Relaxed structures from a DFT study of amorphous Al3Ir; melt-quenched

They can include metastable forms, forms that only their symmetry keeps from distorting, and reference structures, such as a clean host or a free molecule. Many lattices were held, and may come from another functional. Learned potentials proposed many of the starting structures, and made any amorphous part.

A cell of the glass (105 Al and 35 Ir atoms), relaxed in PBEsol with its volume free:
140
Lattice="13.0741 0 0 0 13.0741 0 0 0 13.0741" pbc="T T T"
Ir 7.879 9.592 0.015
Al 10.461 9.87 0.13
Al 0.801 10.396 0.067
Al 4.396 0.498 0.181
Al 5.984 11.218 0.255
Ir 6.968 0.699 0.377
Al 10.968 2.395 0.445
Al 5.474 3.033 0.538
Al 8.69 11.792 0.509
Ir 5.706 5.676 0.591
Al 13.033 0.202 0.77
Ir 1.39 7.847 0.779
Al 10.233 5.254 0.954
Al 3.715 7.147 1.08
Al 7.668 7.334 1.095
Al 1.403 5.352 1.289
Ir 2.32 12.394 1.258
Ir 5.547 8.84 1.363
Al 3.224 9.849 1.369
Ir 0.248 2.608 1.464
Ir 12.276 9.367 1.634
Al 9.182 0.879 1.709
Ir 10.932 12.132 1.771
Al 10.279 7.766 1.866
Ir 9.316 3.3 2.269
Al 3.866 4.583 2.361
Al 7.332 4.876 2.418
Al 7.025 2.196 2.505
Al 7.805 9.698 2.582
Al 0.205 11.473 2.596
Al 4.054 0.563 2.81
Al 11.735 3.701 2.832
Al 12.703 7.142 2.752
Al 6.746 12.575 2.788
Al 1.528 1.112 2.974
Al 5.629 6.936 3.049
Al 11.754 0.979 3.155
Al 1.359 9.057 3.177
Al 1.413 3.804 3.324
Ir 10.697 5.789 3.359
Al 10.837 10.091 3.359
Al 5.077 9.887 3.472
Al 2.67 11.402 3.656
Al 8.562 7.236 3.813
Al 9.303 12.13 3.817
Al 2.288 6.421 4.039
Ir 3.389 2.604 4.188
Al 9.077 1.845 4.352
Al 5.411 3.955 4.462
Ir 4.882 12.091 4.614
Al 5.896 1.314 4.718
Al 9 4.553 4.69
Al 12.818 5.267 4.736
Ir 9.036 9.545 4.861
Ir 6.837 5.903 5.01
Al 0.204 12.805 5.044
Ir 0.405 7.821 5.147
Al 7.09 11.065 5.19
Al 10.832 7.271 5.289
Ir 10.709 0.38 5.527
Al 1.276 2.388 5.531
Al 11.644 2.675 5.563
Al 4.573 6.701 5.66
Ir 7.309 3.001 5.776
Al 1.112 10.208 5.769
Al 6.922 8.311 5.876
Al 3.563 0.891 5.993
Al 11.459 9.524 6.109
Al 4.2 10.162 6.09
Al 3.006 4.369 6.186
Ir 10.897 4.915 6.426
Al 9.532 11.393 6.524
Al 2.341 7.641 6.648
Al 8.253 0.735 6.696
Al 5.517 12.525 6.944
Al 5.951 4.775 7.094
Al 8.644 6.164 7.053
Al 13.026 6.279 7.115
Ir 0.036 1.061 7.233
Al 9.184 3.334 7.335
Al 12.208 11.863 7.256
Al 6.377 2.277 7.95
Al 12.575 3.489 7.932
Ir 11.032 7.548 7.91
Ir 2.52 9.887 7.925
Al 7.037 10.686 7.925
Al 2.145 12.4 7.934
Al 10.727 1.076 7.97
Al 4.613 8.304 7.998
Al 2.088 2.135 8.127
Ir 3.899 5.882 8.116
Al 8.803 8.713 8.133
Al 0.018 9.155 8.265
Ir 4.252 0.919 8.522
Ir 10.809 10.325 8.482
Al 1.669 4.958 8.73
Al 10.755 5.242 8.837
Al 4.177 3.49 9.14
Al 9.165 12.139 9.103
Ir 8.648 1.673 9.214
Al 6.693 13.027 9.172
Al 6.246 6.274 9.353
Al 2.182 7.78 9.361
Ir 6.505 8.798 9.436
Al 4.581 10.651 9.529
Al 0.072 0.702 9.674
Ir 8.744 6.467 9.67
Al 12.791 6.866 9.776
Al 8.106 3.997 10.048
Al 1.73 10.46 10.183
Ir 12.665 4.437 10.295
Al 10.838 8.506 10.359
Al 2.894 0.353 10.531
Al 12.092 11.009 10.48
Al 10.679 2.5 10.581
Al 1.645 3.019 10.722
Al 3.904 6.372 10.709
Al 7.109 10.897 10.822
Al 6.443 1.818 11.049
Al 8.366 8.612 10.961
Ir 9.64 11.01 11.216
Ir 5.264 12.589 11.163
Al 5.66 4.442 11.346
Al 8.632 0.346 11.444
Al 10.525 5.254 11.399
Ir 4.015 2.454 11.553
Ir 0.873 12.312 11.56
Ir 12.704 1.812 11.809
Al 1.362 6.129 11.759
Al 5.694 8.319 11.909
Al 2.826 8.615 11.896
Al 7.787 5.761 12.043
Al 3.288 11.344 12.166
Al 11.188 12.73 12.261
Ir 9.735 7.261 12.564
Al 12.258 7.787 12.611
Al 12.722 4.199 12.733
Al 3.343 4.566 12.7
Al 2.001 1.597 12.963
Al 8.346 2.995 12.973

A cell of the glass (105 Al and 35 Ir atoms), relaxed in PBEsol with its volume free:
140
Lattice="13.0334 0 0 0 13.0334 0 0 0 13.0334" pbc="T T T"
Al 5.488 1.333 0.004
Al 12.368 6.887 0.079
Al 2.494 1.293 0.203
Ir 11.54 11.689 0.188
Al 2.186 5.947 0.329
Ir 5.987 7.439 0.265
Al 0.43 10.172 0.316
Al 6.208 9.923 0.509
Al 11.246 2.892 0.946
Al 6.701 3.629 0.936
Al 9.298 5.031 1.308
Al 8.256 8.227 1.275
Al 2.788 10.203 1.35
Al 6.847 12.539 1.367
Al 3.96 2.827 1.659
Ir 4.246 5.287 1.722
Al 8.612 1.934 1.791
Al 0.373 12.615 1.804
Al 1.413 3.827 1.995
Al 0.657 8.045 2.069
Al 3.722 12.852 2.113
Al 12.168 5.309 2.24
Al 6.582 6.09 2.245
Al 4.292 7.76 2.172
Al 10.466 12.758 2.21
Al 11.53 10.264 2.34
Al 10.804 7.669 2.372
Ir 6.043 1.604 2.47
Ir 1.839 1.493 2.637
Al 8.19 10.532 2.658
Al 4.736 10.335 3.031
Ir 6.572 8.562 3.071
Al 12.319 1.443 3.331
Ir 8.005 4.231 3.283
Al 2.43 6.174 3.326
Ir 8.261 12.92 3.319
Al 1.023 10.486 3.37
Al 10.385 3.369 3.459
Al 5.521 3.89 3.544
Ir 2.496 8.602 3.765
Ir 3.027 3.92 4.032
Al 3.988 1.574 4.073
Ir 12.238 11.929 4.109
Al 5.876 12.656 4.141
Al 9.761 5.923 4.264
Al 8.665 8.37 4.38
Al 7.583 1.981 4.492
Al 1.65 12.906 4.543
Al 0.982 2.655 4.795
Al 12.455 5.016 4.819
Al 6.984 6.238 4.808
Al 0.236 7.884 4.834
Al 10.134 0.54 4.937
Al 4.783 8.107 4.902
Al 10.974 9.822 4.893
Al 2.937 10.541 5.425
Ir 5.509 10.509 5.36
Al 8.363 11.376 5.363
Ir 11.633 2.671 5.455
Al 4.553 5.414 5.488
Al 8.617 3.967 5.813
Ir 4.042 12.998 6.035
Al 2.156 4.759 6.158
Al 13 10.76 6.312
Al 12.407 0.473 6.362
Al 5.562 2.067 6.395
Al 2.421 7.898 6.432
Al 2.906 2.147 6.49
Al 11.183 7.591 6.636
Ir 10.589 11.742 6.636
Ir 10.639 5.134 6.669
Ir 9.235 9.21 6.65
Ir 0.37 6.243 6.817
Al 6.778 9.098 6.83
Al 8.127 1.172 7.024
Al 8.657 6.687 6.955
Al 6.261 12.301 6.99
Al 1.867 12.612 7.229
Al 6.587 4.941 7.304
Al 12.949 3.702 7.384
Al 10.408 2.658 7.569
Ir 4.268 4.046 7.619
Al 4.374 10.332 7.669
Ir 1.895 10.087 7.773
Al 4.731 6.933 7.922
Al 8.616 11.303 8.15
Al 0.308 8.234 8.193
Al 11.039 9.848 8.422
Al 4.303 0.274 8.587
Al 2.153 5.692 8.648
Ir 12.815 11.972 8.631
Al 10.487 0.088 8.739
Al 8.878 4.433 8.755
Al 6.264 2.578 8.947
Al 2.35 2.95 8.918
Al 11.758 5.579 8.898
Al 8.337 8.522 8.873
Ir 5.794 8.907 9.132
Al 0.03 1.234 9.274
Ir 8.695 1.924 9.306
Ir 7.348 6.282 9.394
Al 3.18 8.663 9.609
Al 6.746 12.965 9.564
Al 2.356 11.997 9.819
Ir 0.079 3.635 9.93
Al 4.921 4.755 9.872
Al 0.66 10.056 10.018
Al 9.699 6.668 10.286
Al 10.726 2.767 10.437
Al 11.913 8.077 10.473
Al 7.351 10.357 10.497
Al 4.76 10.792 10.487
Ir 8.96 12.279 10.536
Ir 9.752 9.384 10.747
Al 11.317 11.427 10.692
Al 4.352 1.97 10.787
Al 5.442 7.158 10.822
Ir 1.967 1.382 10.861
Al 0.514 5.847 10.919
Ir 3.028 6.348 10.924
Ir 6.38 3.279 11.435
Al 2.144 3.846 11.594
Al 7.784 7.969 11.612
Al 7.827 1.142 11.732
Al 7.821 5.313 11.804
Al 1.322 8.123 11.768
Ir 2.438 10.346 11.82
Al 0.666 12.401 11.854
Al 12.892 2.122 12.023
Al 10.826 4.85 12.024
Ir 6.411 12.05 12.07
Al 10.469 0.755 12.285
Al 4.793 5.023 12.444
Al 3.858 8.393 12.46
Ir 9.065 3.093 12.6
Al 3.975 12.138 12.607
Al 8.866 11.096 12.794
Ir 9.844 7.028 12.867
Ir 0.079 4.441 13.026
Al 10.879 9.282 12.962

A cell of the glass (105 Al and 35 Ir atoms), relaxed in PBEsol with its volume free:
140
Lattice="13.036 0 0 0 13.036 0 0 0 13.036" pbc="T T T"
Ir 0.111 4.386 0.002
Al 12.371 6.863 0.113
Ir 11.572 11.674 0.196
Al 2.3 1.532 0.252
Al 2.18 5.938 0.346
Ir 5.942 7.467 0.305
Al 0.499 10.174 0.38
Al 6.102 9.967 0.542
Al 11.286 2.85 0.948
Al 6.797 3.589 0.928
Al 2.926 10.721 1.157
Al 9.325 5.02 1.31
Al 8.229 8.237 1.27
Al 6.902 12.554 1.309
Al 3.981 2.864 1.656
Al 8.668 1.902 1.784
Ir 4.197 5.308 1.78
Al 0.41 12.627 1.797
Al 3.871 0.038 1.921
Al 1.442 3.869 2.049
Al 0.726 8.027 2.086
Al 6.571 6.072 2.227
Al 4.235 7.754 2.237
Al 10.49 12.702 2.224
Al 12.188 5.293 2.254
Al 11.598 10.221 2.346
Ir 6.036 1.578 2.436
Al 10.798 7.652 2.357
Al 8.142 10.528 2.649
Ir 1.841 1.524 2.675
Ir 6.535 8.562 3.077
Al 4.602 10.286 3.079
Al 12.327 1.417 3.347
Ir 8.014 4.221 3.269
Al 1.125 10.477 3.27
Ir 8.265 12.914 3.302
Al 2.373 6.153 3.405
Al 10.392 3.356 3.454
Al 5.539 3.876 3.545
Ir 2.487 8.561 3.893
Al 3.996 1.557 4.068
Ir 3.051 3.907 4.081
Ir 12.282 11.891 4.103
Al 5.884 12.633 4.112
Al 9.75 5.923 4.263
Al 8.64 8.371 4.382
Al 7.574 1.967 4.474
Al 1.669 12.889 4.527
Al 0.964 2.688 4.794
Al 12.42 5.029 4.843
Al 6.99 6.215 4.796
Al 10.141 0.518 4.926
Al 0.213 7.891 4.874
Al 10.974 9.808 4.899
Al 4.802 8.101 4.957
Al 8.365 11.375 5.35
Ir 5.498 10.528 5.369
Ir 11.626 2.659 5.458
Al 4.586 5.386 5.5
Al 2.936 10.537 5.474
Al 8.635 3.93 5.805
Ir 4.032 13.012 6.013
Al 2.18 4.785 6.186
Al 13.007 10.755 6.309
Al 12.407 0.458 6.356
Al 5.575 2.095 6.383
Al 2.918 2.178 6.462
Al 2.412 7.885 6.471
Al 11.17 7.586 6.645
Ir 10.59 11.73 6.629
Ir 10.627 5.131 6.687
Ir 9.211 9.207 6.655
Ir 0.357 6.221 6.853
Al 8.643 6.684 6.945
Al 6.749 9.122 6.857
Al 8.128 1.205 7.035
Al 6.256 12.343 6.975
Al 1.851 12.62 7.212
Al 6.605 4.935 7.293
Al 12.981 3.668 7.366
Al 10.438 2.653 7.587
Ir 4.282 4.051 7.649
Al 4.382 10.401 7.747
Ir 1.889 10.087 7.793
Al 4.738 6.91 7.919
Al 8.592 11.327 8.126
Al 0.285 8.23 8.187
Al 11.008 9.827 8.429
Al 4.267 0.357 8.555
Ir 12.795 11.953 8.647
Al 10.491 0.073 8.74
Al 2.113 5.628 8.706
Al 8.905 4.437 8.76
Al 6.342 2.633 8.931
Al 2.377 2.889 8.91
Al 11.763 5.546 8.912
Al 8.311 8.506 8.881
Ir 5.78 8.88 9.156
Al 0.103 1.196 9.278
Ir 8.743 1.925 9.319
Ir 7.327 6.249 9.421
Al 3.162 8.62 9.603
Al 6.687 12.97 9.566
Al 2.391 11.897 9.731
Ir 0.135 3.611 9.901
Al 4.882 4.764 9.916
Al 0.619 10.029 10.024
Al 9.682 6.659 10.295
Al 10.771 2.776 10.435
Al 11.895 8.04 10.48
Al 7.338 10.363 10.489
Ir 8.931 12.27 10.517
Al 4.418 2.045 10.722
Al 4.764 10.618 10.674
Al 11.272 11.399 10.704
Ir 9.727 9.353 10.767
Ir 2.084 1.27 10.879
Al 5.412 7.163 10.865
Al 0.498 5.82 10.96
Ir 3.01 6.338 10.961
Ir 6.404 3.321 11.451
Al 2.184 3.835 11.547
Al 7.746 7.971 11.635
Al 7.832 1.144 11.711
Al 7.861 5.323 11.842
Al 1.287 8.123 11.774
Ir 2.43 10.349 11.783
Al 0.617 12.339 11.755
Al 12.906 2.084 11.959
Al 10.847 4.849 12.049
Ir 6.356 12.08 12.041
Al 3.76 12.533 12.203
Al 10.474 0.72 12.256
Al 4.819 5.04 12.514
Al 3.791 8.388 12.539
Ir 9.116 3.063 12.592
Al 8.871 11.091 12.784
Ir 9.839 7.029 12.872
Al 5.521 1.369 13
Al 10.905 9.282 12.963

A cell of the glass (105 Al and 35 Ir atoms), relaxed in PBEsol with its volume free:
140
Lattice="13.0276 0 0 0 13.0276 0 0 0 13.0276" pbc="T T T"
Al 9.393 6.717 0.097
Ir 10.715 4.235 0.408
Al 0.924 6.983 0.498
Al 4.254 2.269 0.84
Ir 8.117 2.624 0.929
Al 10.457 1.856 0.973
Ir 11.564 7.407 0.986
Al 4.474 11.231 0.951
Ir 0.263 11.261 1.001
Al 12.954 0.671 1.155
Al 6.787 0.585 1.289
Al 7.219 8.67 1.304
Al 8.415 11.162 1.615
Al 10.796 12.204 1.602
Ir 7.284 6.176 1.702
Ir 1.908 2.076 1.791
Al 4.398 8.865 1.948
Al 12.567 3.148 2.006
Al 6.178 3.813 1.989
Al 4.773 6.07 2.136
Al 11.619 9.573 2.21
Al 9.104 4.502 2.319
Al 2.088 4.587 2.252
Ir 4.613 0.186 2.38
Ir 2.529 7.113 2.371
Al 11.512 5.478 2.474
Al 1.608 9.664 2.633
Al 2.121 12.402 2.571
Al 9.518 7.481 2.698
Al 8.781 1.624 3.102
Al 0.105 7.496 3.107
Ir 11.281 1.08 3.284
Al 3.778 2.174 3.534
Ir 8.135 9.606 3.49
Al 12.633 11.88 3.504
Al 6.128 11.099 3.616
Al 6.478 7.766 3.661
Ir 3.734 10.668 3.664
Al 6.435 0.891 3.949
Al 0.683 1.346 3.98
Al 7.412 5.259 4.237
Al 8.618 12.13 4.201
Al 4.597 4.497 4.408
Al 3.895 8.1 4.376
Ir 10.011 5.555 4.532
Ir 12.624 9.605 4.538
Al 12.774 4.45 4.59
Al 2.134 5.942 4.6
Al 10.368 3.047 4.714
Ir 2.059 3.442 4.719
Al 10.228 10.078 4.773
Al 4.132 12.81 4.835
Al 1.707 11.093 5.081
Al 8.663 7.592 5.303
Al 10.795 0.121 5.475
Al 11.311 7.559 5.47
Al 1.288 8.284 5.626
Al 7.835 2.282 5.703
Al 7.529 9.985 5.93
Al 5.884 6.631 6.033
Al 2.532 1.423 6.128
Ir 12.417 2.196 6.061
Ir 6.95 12.692 6.112
Ir 6.18 4.106 6.347
Ir 3.304 9.446 6.363
Al 5.14 11.009 6.436
Al 8.645 4.767 6.543
Al 5.255 1.643 6.576
Al 11.272 4.937 6.705
Al 0.344 12.924 6.723
Al 3.665 4.077 6.848
Al 0.518 6.132 6.849
Al 3.24 6.935 6.931
Ir 9.716 9.142 7.088
Al 9.149 11.597 7.21
Al 1.122 3.437 7.313
Al 11.7 10.793 7.304
Al 10.258 2.636 7.499
Ir 12.532 8.444 7.459
Al 1.38 10.133 7.675
Al 5.177 8.62 7.839
Ir 10.957 0.262 7.927
Al 8.307 0.908 7.945
Al 7.779 7.949 7.92
Al 2.725 12.655 8.131
Ir 3.268 2.09 8.481
Al 6.995 5.399 8.462
Al 6.255 12.303 8.49
Ir 2.181 5.265 8.614
Al 12.754 1.705 8.8
Al 5.688 2.995 8.798
Ir 9.824 4.884 8.764
Al 10.688 7.291 8.766
Ir 4.212 10.817 8.836
Al 1.173 7.498 9.034
Ir 0.346 11.954 9.107
Al 12.413 4.957 9.343
Al 4.361 6.096 9.467
Al 9.531 9.699 9.472
Al 8.103 3.346 9.904
Ir 6.344 7.534 9.93
Al 12.44 9.431 9.866
Al 6.319 10.031 9.939
Al 4.634 0.683 10.032
Al 11.061 11.921 10.047
Ir 7.206 1.014 10.189
Al 10.064 1.371 10.153
Al 2.04 10.531 10.211
Al 8.321 11.844 10.216
Ir 0.978 3.266 10.304
Al 1.787 0.922 10.378
Al 3.595 3.661 10.378
Al 8.654 6.459 10.465
Al 3.981 8.684 10.478
Ir 6.052 4.696 10.743
Al 10.378 4.132 11.03
Al 1.946 5.726 11.152
Al 12.283 7.01 11.313
Ir 1.587 8.242 11.317
Al 4.25 11.314 11.325
Ir 10.338 8.495 11.451
Al 7.897 8.849 11.633
Al 12.195 2.212 11.741
Al 0.295 12.16 11.662
Al 6.306 2.547 12.067
Ir 11.102 0.067 12.318
Al 8.625 0.76 12.316
Al 9.903 10.822 12.34
Al 12.815 4.729 12.36
Al 6.852 11.486 12.446
Ir 5.06 0.336 12.451
Al 6.111 6.726 12.458
Al 1.986 3.191 12.604
Al 7.925 4.656 12.614
Ir 5.509 9.278 12.554
Al 4.349 4.758 12.689
Al 12.548 9.292 12.667
Al 2.186 10.185 12.831
Al 2.545 0.205 12.946
Al 3.452 7.458 12.928
